Relaxed structures: Pnma NdRhO3(011) on P63/mmc K3P(0001)

1 cell of NdRhO3(011) on 2 of K3P(0001), with [100] along [11-20]; the film is strained by +3.6% and −3.1% in the plane and −0.4% along its normal. The learned potential PET-MAD placed the film on the substrate, for up to three pairs of terminations. DFT then relaxed up to 6 Å on each side of the interface, with the rest of the substrate held and the rest of the film rigid, and the same atoms of each slab alone.

The interface (30 K, 20 Nd, 60 O, 10 P and 20 Rh atoms), relaxed in r2SCAN+rVV10:
140
Lattice="5.6418 0 0 0 9.7718 0 0 0 60.48" pbc="T T F"
K 0.009 3.259 7.377
K 2.83 8.145 7.377
P 2.817 1.619 9.136
K 2.83 4.884 9.12
P 5.638 6.505 9.136
K 0.009 9.77 9.12
K 5.641 3.256 10.829
K 2.82 8.141 10.829
K 2.821 1.629 12.459
K 0 6.515 12.459
K 0 0 14.142
P 0 3.257 14.142
K 2.821 4.886 14.142
P 2.821 8.143 14.142
K 2.821 1.629 15.825
K 0 6.515 15.825
K 0 3.257 17.442
K 2.821 8.143 17.442
K 0 0 19.126
P 2.821 1.629 19.126
K 2.821 4.886 19.126
P 0 6.515 19.126
K 0 3.257 20.809
K 2.821 8.143 20.809
K 2.821 1.629 22.426
K 0 6.515 22.426
K 0 0 24.109
P 0 3.257 24.109
K 2.821 4.886 24.109
P 2.821 8.143 24.109
K 2.821 1.629 25.792
K 0 6.515 25.792
K 5.568 3.33 27.459
K 2.85 8.009 27.467
P 2.884 1.65 29.004
P 0.109 6.568 29.059
K 3.088 5.203 30.142
K 0.013 9.591 30.28
K 0.545 3.683 30.528
K 2.714 8.33 30.712
Rh 3.751 2.183 30.906
O 5.292 1.536 32.175
O 2.378 6.382 32.281
O 3.566 3.599 32.481
O 4.306 8.53 32.496
Nd 0.092 6.689 32.633
O 1.297 9.042 32.778
Nd 1.894 1.812 32.912
O 0.78 4.085 32.939
Rh 5.281 0.059 33.591
Rh 2.439 4.917 33.593
O 4.216 5.843 34.205
O 3.525 0.917 34.262
Nd 2.846 8.107 34.377
Nd 4.855 3.258 34.521
O 1.377 6.263 34.745
O 0.644 1.383 34.879
O 2.564 3.51 35.148
O 5.139 8.436 35.109
Rh 5.277 6.516 35.81
Rh 2.442 1.596 35.861
O 5.397 4.555 36.437
O 2.31 9.392 36.413
Nd 5.64 0.006 36.937
O 4.155 1.852 36.926
Nd 2.069 4.922 36.94
O 3.562 6.755 36.904
O 1.353 2.338 37.4
O 0.71 7.232 37.4
Rh 5.266 3.222 37.995
Rh 2.445 8.108 37.995
O 3.525 4.093 38.59
O 4.184 8.98 38.589
Nd 2.825 1.484 39.014
Nd 4.885 6.368 39.014
O 0.714 4.494 39.144
O 1.356 9.379 39.146
O 5.128 1.839 39.535
O 2.581 6.722 39.534
Rh 2.446 4.789 40.188
Rh 5.264 9.678 40.187
O 2.312 2.854 40.842
O 5.401 7.741 40.841
O 3.535 0.199 41.236
O 4.174 5.086 41.237
Nd 0.008 3.211 41.358
Nd 2.062 8.098 41.358
O 0.71 0.598 41.786
O 1.353 5.475 41.786
Rh 2.445 1.473 42.381
Rh 5.266 6.359 42.381
O 4.184 2.346 42.975
O 3.525 7.23 42.975
Nd 2.825 4.621 43.4
Nd 4.885 9.505 43.4
O 1.356 2.744 43.532
O 0.714 7.631 43.53
O 2.581 0.088 43.92
O 5.128 4.977 43.921
Rh 5.264 3.043 44.573
Rh 2.446 7.926 44.574
O 5.401 1.107 45.227
O 2.312 5.991 45.228
O 3.535 3.336 45.622
O 4.174 8.223 45.623
Nd 2.062 1.463 45.744
Nd 0.008 6.348 45.744
O 0.71 3.735 46.172
O 1.353 8.613 46.172
Rh 2.445 4.611 46.767
Rh 5.266 9.496 46.767
O 3.525 0.595 47.361
O 4.184 5.483 47.361
Nd 4.885 2.87 47.786
Nd 2.825 7.758 47.786
O 0.697 1.011 47.933
O 1.377 5.893 47.938
O 2.509 3.193 48.247
O 5.163 8.156 48.346
Rh 2.414 1.276 48.989
Rh 5.276 6.142 49.004
O 5.387 4.244 49.649
O 2.32 9.098 49.678
O 4.098 1.668 50.061
Nd 2.159 4.519 50.1
O 3.753 6.341 50.325
Nd 5.573 9.612 50.281
O 1.308 1.992 50.613
O 0.815 6.65 50.569
Rh 2.468 7.714 51.224
Rh 5.158 2.968 51.318
O 4.004 8.711 51.949
O 3.326 3.463 52.078
O 1.166 8.821 52.224
Nd 2.796 1.018 52.292
Nd 5.222 6.783 52.44
O 5.037 1.428 52.505
O 0.385 4.275 52.628
O 2.623 6.524 52.874
Rh 2.19 4.706 52.995

The strained slab of Pnma NdRhO3(011) alone (20 Nd, 60 O and 20 Rh atoms), relaxed in r2SCAN+rVV10:
100
Lattice="5.6418 0 0 0 9.7718 0 0 0 34.56" pbc="T T F"
Rh 4.976 3.089 6.82
O 5.408 1.288 6.886
O 3.214 3.683 7.004
O 2.208 6.379 7.232
Nd 2.358 0.938 7.364
O 3.937 8.781 7.506
Nd 5.638 6.796 7.573
O 0.452 4.357 7.765
O 1.183 8.838 7.843
Rh 2.342 4.823 8.412
Rh 5.271 0.117 8.492
O 3.661 1.215 9.129
O 4.097 5.803 9.117
O 0.948 1.482 9.359
Nd 2.778 7.922 9.422
Nd 4.985 3.26 9.675
O 1.288 6.146 9.659
O 5.076 8.466 10.003
O 2.643 3.564 10.093
Rh 2.471 1.657 10.703
Rh 5.229 6.521 10.721
O 2.296 9.409 11.289
O 5.411 4.633 11.441
O 4.207 1.858 11.778
O 3.524 6.772 11.788
Nd 2.073 4.928 11.888
Nd 0.017 9.75 11.862
O 1.348 2.331 12.304
O 0.705 7.225 12.304
Rh 5.26 3.215 12.899
Rh 2.44 8.101 12.899
O 3.52 4.085 13.493
O 4.179 8.973 13.493
Nd 2.82 1.477 13.918
Nd 4.88 6.361 13.918
O 0.709 4.487 14.048
O 1.351 9.371 14.05
O 5.123 1.832 14.438
O 2.576 6.715 14.438
Rh 2.441 4.782 15.091
Rh 5.259 9.671 15.091
O 2.307 2.847 15.746
O 5.396 7.734 15.745
O 3.53 0.191 16.14
O 4.168 5.079 16.141
Nd 0.003 3.204 16.262
Nd 2.057 8.091 16.262
O 0.705 0.591 16.69
O 1.348 5.468 16.69
Rh 2.44 1.466 17.285
Rh 5.26 6.352 17.285
O 4.179 2.339 17.879
O 3.52 7.223 17.879
Nd 2.82 4.614 18.304
Nd 4.88 9.498 18.304
O 1.351 2.737 18.436
O 0.709 7.624 18.434
O 2.576 0.081 18.824
O 5.123 4.969 18.824
Rh 5.259 3.036 19.476
Rh 2.441 7.919 19.477
O 5.396 1.099 20.131
O 2.307 5.984 20.132
O 3.53 3.329 20.526
O 4.168 8.216 20.526
Nd 2.057 1.456 20.648
Nd 0.003 6.341 20.648
O 0.705 3.728 21.076
O 1.348 8.605 21.076
Rh 2.44 4.603 21.671
Rh 5.26 9.489 21.671
O 3.52 0.588 22.265
O 4.179 5.476 22.265
Nd 4.88 2.863 22.69
Nd 2.82 7.751 22.69
O 0.692 1.004 22.837
O 1.372 5.886 22.842
O 2.503 3.186 23.151
O 5.158 8.148 23.25
Rh 2.409 1.268 23.893
Rh 5.271 6.135 23.908
O 5.382 4.237 24.552
O 2.315 9.091 24.581
O 4.093 1.661 24.965
Nd 2.154 4.512 25.004
O 3.748 6.333 25.229
Nd 5.568 9.605 25.185
O 1.303 1.985 25.517
O 0.809 6.643 25.473
Rh 2.463 7.707 26.128
Rh 5.153 2.961 26.222
O 3.999 8.704 26.853
O 3.321 3.455 26.982
O 1.161 8.814 27.128
Nd 2.791 1.011 27.196
Nd 5.217 6.776 27.343
O 5.031 1.421 27.409
O 0.38 4.268 27.532
O 2.618 6.517 27.777
Rh 2.185 4.698 27.899

The interface (30 K, 20 Nd, 60 O, 10 P and 20 Rh atoms), relaxed in r2SCAN+rVV10:
140
Lattice="5.6418 0 0 0 9.7718 0 0 0 60.48" pbc="T T F"
K 0.009 3.259 7.461
K 2.83 8.145 7.461
P 2.817 1.619 9.219
K 2.83 4.884 9.204
P 5.638 6.505 9.219
K 0.009 9.77 9.204
K 5.641 3.256 10.912
K 2.82 8.141 10.912
K 2.821 1.629 12.542
K 0 6.515 12.542
K 0 0 14.226
P 0 3.257 14.226
K 2.821 4.886 14.226
P 2.821 8.143 14.226
K 2.821 1.629 15.909
K 0 6.515 15.909
K 0 3.257 17.526
K 2.821 8.143 17.526
K 0 0 19.209
P 2.821 1.629 19.209
K 2.821 4.886 19.209
P 0 6.515 19.209
K 0 3.257 20.892
K 2.821 8.143 20.892
K 2.821 1.629 22.509
K 0 6.515 22.509
K 0 0 24.193
P 0 3.257 24.193
K 2.821 4.886 24.193
P 2.821 8.143 24.193
K 2.821 1.629 25.876
K 0 6.515 25.876
K 5.599 3.004 27.377
K 2.908 8.329 27.55
P 2.424 1.75 29.047
K 2.883 4.881 29.536
P 5.615 6.501 29.504
K 5.253 3.181 30.385
K 4.887 0.252 30.519
K 1.878 8.737 30.475
Rh 0.93 5.84 31.433
O 3.635 4.369 32.043
O 3.234 9.455 32.329
Nd 2.455 2.186 32.446
O 0.811 4.156 32.431
O 4.771 1.957 32.599
Nd 4.418 7.19 32.603
O 0.324 8.973 32.574
O 2.099 6.816 32.711
Rh 4.842 3.758 33.462
Rh 1.953 8.603 33.617
O 1.8 0.786 34.239
O 4.953 5.675 34.237
Nd 5.058 0.523 34.419
O 3.107 3.357 34.564
Nd 1.646 5.304 34.706
O 3.746 8.307 34.708
O 0.337 3.102 35.106
O 0.939 7.748 35.185
Rh 1.98 2.084 35.775
Rh 4.843 6.967 35.811
O 3.723 1.121 36.343
O 3.144 5.94 36.372
Nd 4.46 3.757 36.777
Nd 2.377 8.705 36.795
O 0.913 0.767 36.914
O 0.301 5.599 36.874
O 2.145 3.416 37.312
O 4.692 8.299 37.312
Rh 4.829 0.46 37.965
Rh 2.011 5.349 37.965
O 4.965 2.397 38.619
O 1.877 7.284 38.62
O 3.099 0.168 39.014
O 3.738 5.052 39.015
Nd 1.626 2.04 39.136
Nd 5.214 6.927 39.136
O 0.917 4.663 39.564
O 0.275 9.54 39.564
Rh 4.83 3.779 40.159
Rh 2.01 8.665 40.159
O 3.089 2.908 40.753
O 3.749 7.792 40.753
Nd 4.449 0.633 41.178
Nd 2.39 5.517 41.178
O 0.279 2.507 41.308
O 0.92 7.394 41.31
O 2.145 0.279 41.698
O 4.692 5.162 41.699
Rh 2.011 2.212 42.352
Rh 4.829 7.095 42.351
O 1.877 4.147 43.006
O 4.965 9.032 43.005
O 3.738 1.915 43.401
O 3.099 6.802 43.4
Nd 5.214 3.79 43.522
Nd 1.626 8.675 43.522
O 0.917 1.526 43.95
O 0.275 6.403 43.95
Rh 4.83 0.642 44.545
Rh 2.01 5.528 44.545
O 3.749 4.655 45.139
O 3.089 9.543 45.139
Nd 2.39 2.38 45.564
Nd 4.449 7.268 45.564
O 0.92 4.257 45.696
O 0.279 9.142 45.694
O 4.692 2.024 46.085
O 2.145 6.913 46.084
Rh 4.829 3.958 46.737
Rh 2.011 8.847 46.737
O 1.877 1.01 47.392
O 4.965 5.894 47.391
O 3.099 3.665 47.786
O 3.738 8.549 47.787
Nd 1.661 5.545 47.94
Nd 5.184 0.641 47.961
O 0.299 3.273 48.346
O 0.905 8.18 48.337
Rh 2.024 2.344 49.008
Rh 4.843 7.216 48.96
O 3.73 1.448 49.637
O 3.16 6.23 49.652
Nd 4.441 4.033 49.944
O 0.309 5.866 50.074
Nd 2.353 8.815 50.13
O 0.991 1.101 50.229
O 4.84 8.612 50.464
O 2.131 3.571 50.69
Rh 4.825 0.812 51.273
Rh 1.966 5.642 51.294
O 1.768 7.497 51.919
O 3.233 0.137 52.192
Nd 1.864 1.884 52.4
O 4.579 2.422 52.484
O 3.586 5.617 52.527
Nd 5.228 7.674 52.513
O 0.377 0.101 52.702
Rh 4.846 4.248 52.754
O 0.839 5.116 52.838

The strained slab of Pnma NdRhO3(011) alone (20 Nd, 60 O and 20 Rh atoms), relaxed in r2SCAN+rVV10:
100
Lattice="5.6418 0 0 0 9.7718 0 0 0 34.56" pbc="T T F"
O 3.687 4.263 6.925
O 3.16 9.208 6.947
Rh 2.038 5.039 7.018
O 0.686 3.772 7.14
O 1.777 6.89 7.082
Nd 2.389 1.548 7.295
Nd 4.658 7.467 7.352
O 0.392 9.18 7.507
O 4.53 1.795 7.877
Rh 4.78 3.672 8.443
Rh 1.982 8.427 8.391
O 5.003 5.719 8.985
O 1.951 0.608 9.266
O 3.812 8.204 9.45
Nd 5.206 0.434 9.592
O 3.131 3.452 9.66
Nd 1.572 5.216 9.821
O 0.931 7.788 10.048
O 0.314 3.052 10.068
Rh 2.011 2.059 10.716
Rh 4.848 6.938 10.655
O 3.706 1.083 11.306
O 3.117 6.024 11.314
Nd 4.435 3.748 11.749
Nd 2.385 8.636 11.698
O 0.903 0.714 11.829
O 0.241 5.605 11.864
O 2.128 3.383 12.248
O 4.675 8.266 12.248
Rh 4.811 0.428 12.9
Rh 1.993 5.316 12.901
O 4.948 2.364 13.555
O 1.859 7.251 13.556
O 3.082 0.135 13.95
O 3.721 5.019 13.95
Nd 1.609 2.007 14.071
Nd 5.197 6.894 14.072
O 0.9 4.63 14.5
O 0.257 9.508 14.5
Rh 4.813 3.746 15.095
Rh 1.993 8.632 15.095
O 3.072 2.876 15.689
O 3.732 7.76 15.689
Nd 4.432 0.6 16.114
Nd 2.373 5.484 16.114
O 0.261 2.474 16.244
O 0.903 7.362 16.246
O 2.128 0.246 16.634
O 4.675 5.129 16.634
Rh 1.993 2.179 17.287
Rh 4.811 7.062 17.286
O 1.859 4.114 17.942
O 4.948 8.999 17.941
O 3.721 1.882 18.337
O 3.082 6.77 18.336
Nd 5.197 3.757 18.458
Nd 1.609 8.642 18.457
O 0.9 1.493 18.886
O 0.257 6.37 18.886
Rh 4.813 0.609 19.481
Rh 1.993 5.495 19.481
O 3.732 4.622 20.075
O 3.072 9.51 20.075
Nd 2.373 2.347 20.5
Nd 4.432 7.235 20.5
O 0.903 4.224 20.632
O 0.261 9.109 20.63
O 4.675 1.992 21.02
O 2.128 6.881 21.02
Rh 4.811 3.925 21.672
Rh 1.993 8.814 21.673
O 1.859 0.977 22.328
O 4.948 5.862 22.327
O 3.082 3.632 22.722
O 3.721 8.517 22.722
Nd 5.167 0.609 22.897
Nd 1.644 5.512 22.876
O 0.282 3.24 23.282
O 0.888 8.147 23.272
Rh 2.007 2.311 23.944
Rh 4.825 7.183 23.895
O 3.713 1.415 24.572
O 3.143 6.197 24.588
Nd 4.424 4 24.88
O 0.292 5.834 25.009
Nd 2.336 8.782 25.066
O 0.974 1.068 25.165
O 4.823 8.579 25.399
O 2.113 3.538 25.626
Rh 4.808 0.779 26.209
Rh 1.949 5.61 26.23
O 1.751 7.464 26.855
O 3.216 0.104 27.128
Nd 1.847 1.851 27.336
O 4.562 2.389 27.419
Nd 5.211 7.641 27.449
O 3.569 5.584 27.463
O 0.36 0.068 27.637
Rh 4.829 4.215 27.689
O 0.822 5.083 27.774

The interface (30 K, 20 Nd, 60 O, 10 P and 20 Rh atoms), relaxed in r2SCAN+rVV10:
140
Lattice="5.6418 0 0 0 9.7718 0 0 0 60.48" pbc="T T F"
K 0.009 3.259 6.547
K 2.83 8.145 6.547
P 2.817 1.619 8.306
K 2.83 4.884 8.29
P 5.638 6.505 8.306
K 0.009 9.77 8.29
K 5.641 3.256 9.999
K 2.82 8.141 9.999
K 2.821 1.629 11.628
K 0 6.515 11.628
K 0 0 13.312
P 0 3.257 13.312
K 2.821 4.886 13.312
P 2.821 8.143 13.312
K 2.821 1.629 14.995
K 0 6.515 14.995
K 0 3.257 16.612
K 2.821 8.143 16.612
K 0 0 18.295
P 2.821 1.629 18.295
K 2.821 4.886 18.295
P 0 6.515 18.295
K 0 3.257 19.979
K 2.821 8.143 19.979
K 2.821 1.629 21.595
K 0 6.515 21.595
K 0 0 23.279
P 0 3.257 23.279
K 2.821 4.886 23.279
P 2.821 8.143 23.279
K 2.821 1.629 24.962
K 0 6.515 24.962
K 0.022 3.102 26.694
K 2.827 8.21 26.755
P 2.845 1.578 28.02
K 0.042 9.685 28.445
P 0.065 6.344 28.844
K 2.89 4.671 28.949
K 0.05 2.905 30.275
K 2.985 8.674 30.401
O 0.045 8.886 30.763
Rh 0.022 6.881 31.032
O 0.233 4.842 31.837
O 4.56 2.115 32.431
O 3.985 7.011 32.413
Nd 0.399 0.352 32.603
Nd 2.384 5.217 32.597
O 1.668 2.542 32.67
O 1.177 7.333 32.843
Rh 0.043 3.448 33.437
Rh 2.847 8.338 33.486
O 3.941 4.407 34.112
O 4.486 9.371 34.089
Nd 3.186 1.871 34.373
Nd 5.275 6.627 34.473
O 1.143 4.825 34.594
O 1.74 9.728 34.597
O 5.509 2.17 35.033
O 2.981 6.992 35.099
Rh 5.64 0.233 35.678
Rh 2.841 5.092 35.704
O 2.703 3.134 36.329
O 0.136 8.035 36.303
O 3.938 0.462 36.779
Nd 0.399 3.502 36.844
O 4.566 5.34 36.76
Nd 2.434 8.421 36.844
O 1.092 0.934 37.272
O 1.735 5.811 37.272
Rh 2.827 1.81 37.867
Rh 0.006 6.695 37.867
O 4.566 2.682 38.461
O 3.907 7.566 38.462
Nd 5.267 0.069 38.886
Nd 3.207 4.957 38.886
O 1.738 3.08 39.018
O 1.096 7.967 39.016
O 2.963 0.424 39.406
O 5.51 5.313 39.407
Rh 0.004 3.379 40.059
Rh 2.828 8.262 40.06
O 0.141 1.443 40.713
O 2.694 6.327 40.714
O 3.917 3.672 41.108
O 4.556 8.559 41.109
Nd 2.444 1.799 41.23
Nd 0.39 6.684 41.23
O 1.092 4.071 41.658
O 1.735 8.949 41.658
Rh 0.006 0.061 42.253
Rh 2.827 4.947 42.253
O 3.907 0.931 42.847
O 4.566 5.819 42.847
Nd 5.267 3.206 43.272
Nd 3.207 8.095 43.272
O 1.096 1.333 43.402
O 1.738 6.217 43.404
O 2.963 3.561 43.792
O 5.51 8.45 43.792
Rh 2.828 1.628 44.446
Rh 0.004 6.516 44.445
O 0.141 4.58 45.099
O 2.694 9.465 45.1
O 4.556 1.925 45.495
O 3.917 6.809 45.494
Nd 0.39 0.05 45.616
Nd 2.444 4.937 45.616
O 1.735 2.314 46.044
O 1.092 7.208 46.044
Rh 0.006 3.198 46.639
Rh 2.827 8.084 46.639
O 3.907 4.069 47.233
O 4.566 8.956 47.233
Nd 3.207 1.46 47.658
Nd 5.267 6.344 47.658
O 1.093 4.493 47.837
O 1.768 9.364 47.826
O 5.577 1.813 48.145
O 2.93 6.727 48.216
Rh 0.02 9.631 48.848
Rh 2.814 4.768 48.938
O 2.685 2.822 49.535
O 0.165 7.714 49.459
O 3.985 0.228 49.924
Nd 2.569 8.17 50.049
Nd 0.256 3.152 50.066
O 4.438 5.097 50.236
O 1.051 0.517 50.451
O 1.613 5.311 50.554
Rh 2.777 1.456 51.098
Rh 0.039 6.523 51.105
O 4.327 7.796 51.809
O 4.38 2.387 51.857
O 1.502 2.6 52.123
Nd 3.025 4.356 52.236
O 1.121 7.85 52.171
Nd 5.361 0.248 52.329
O 2.966 0.047 52.578
Rh 2.822 7.661 52.966
O 3.024 6.043 53.818

The strained slab of Pnma NdRhO3(011) alone (20 Nd, 60 O and 20 Rh atoms), relaxed in r2SCAN+rVV10:
100
Lattice="5.6418 0 0 0 9.7718 0 0 0 38.4" pbc="T T F"
O 0.5 8.639 7.918
Rh 0.034 6.992 8.655
O 0.185 4.844 8.954
Nd 2.526 4.655 9.271
Nd 0.295 0.563 9.411
O 4.364 2.248 9.405
O 3.926 6.756 9.351
O 1.634 2.499 9.715
O 1.506 6.823 9.916
Rh 5.631 3.431 10.432
Rh 2.906 8.098 10.451
O 4.479 9.358 10.954
O 3.894 4.346 11.074
O 1.692 9.591 11.328
Nd 3.159 1.74 11.412
Nd 5.379 6.437 11.502
O 1.153 4.638 11.666
O 5.495 2.056 11.975
O 3.089 6.992 12.097
Rh 0.025 0.124 12.568
Rh 2.865 5.049 12.648
O 0.202 7.939 13.234
O 2.745 3.095 13.299
O 3.961 0.383 13.684
O 4.609 5.271 13.698
Nd 0.426 3.402 13.781
Nd 2.451 8.361 13.85
O 1.122 0.853 14.221
O 1.765 5.731 14.221
Rh 2.857 1.729 14.817
Rh 0.036 6.614 14.816
O 4.597 2.601 15.41
O 3.937 7.485 15.411
Nd 3.238 4.876 15.835
Nd 5.297 9.76 15.835
O 1.768 2.999 15.968
O 1.126 7.886 15.965
O 2.993 0.343 16.355
O 5.54 5.232 16.356
Rh 0.035 3.298 17.008
Rh 2.858 8.181 17.009
O 0.171 1.362 17.662
O 2.724 6.247 17.663
O 3.947 3.591 18.057
O 4.586 8.479 18.058
Nd 2.474 1.718 18.179
Nd 0.42 6.604 18.179
O 1.122 3.99 18.607
O 1.765 8.868 18.607
Rh 2.857 4.866 19.203
Rh 0.036 9.752 19.202
O 3.937 0.85 19.797
O 4.597 5.738 19.796
Nd 5.297 3.126 20.221
Nd 3.238 8.014 20.221
O 1.126 1.252 20.351
O 1.768 6.136 20.354
O 2.993 3.48 20.741
O 5.54 8.369 20.742
Rh 2.858 1.547 21.395
Rh 0.035 6.435 21.394
O 0.171 4.499 22.048
O 2.724 9.384 22.049
O 4.586 1.844 22.444
O 3.947 6.728 22.443
Nd 2.474 4.856 22.565
Nd 0.42 9.741 22.565
O 1.765 2.233 22.993
O 1.122 7.127 22.993
Rh 0.036 3.117 23.588
Rh 2.857 8.003 23.588
O 3.937 3.988 24.183
O 4.597 8.875 24.182
Nd 3.238 1.379 24.607
Nd 5.297 6.263 24.607
O 1.123 4.412 24.786
O 1.798 9.283 24.775
O 5.607 1.732 25.094
O 2.961 6.646 25.165
Rh 0.05 9.55 25.797
Rh 2.844 4.687 25.887
O 0.195 7.633 26.408
O 2.715 2.741 26.484
O 4.016 0.147 26.873
Nd 0.286 3.071 27.015
Nd 2.599 8.089 26.998
O 4.468 5.016 27.185
O 1.081 0.436 27.4
O 1.643 5.23 27.503
Rh 2.807 1.375 28.047
Rh 0.069 6.442 28.054
O 4.41 2.307 28.806
O 4.357 7.715 28.758
O 1.532 2.519 29.072
O 1.152 7.769 29.12
Nd 3.055 4.275 29.185
Nd 5.392 0.168 29.278
O 2.996 9.738 29.527
Rh 2.853 7.58 29.915
O 3.054 5.962 30.767
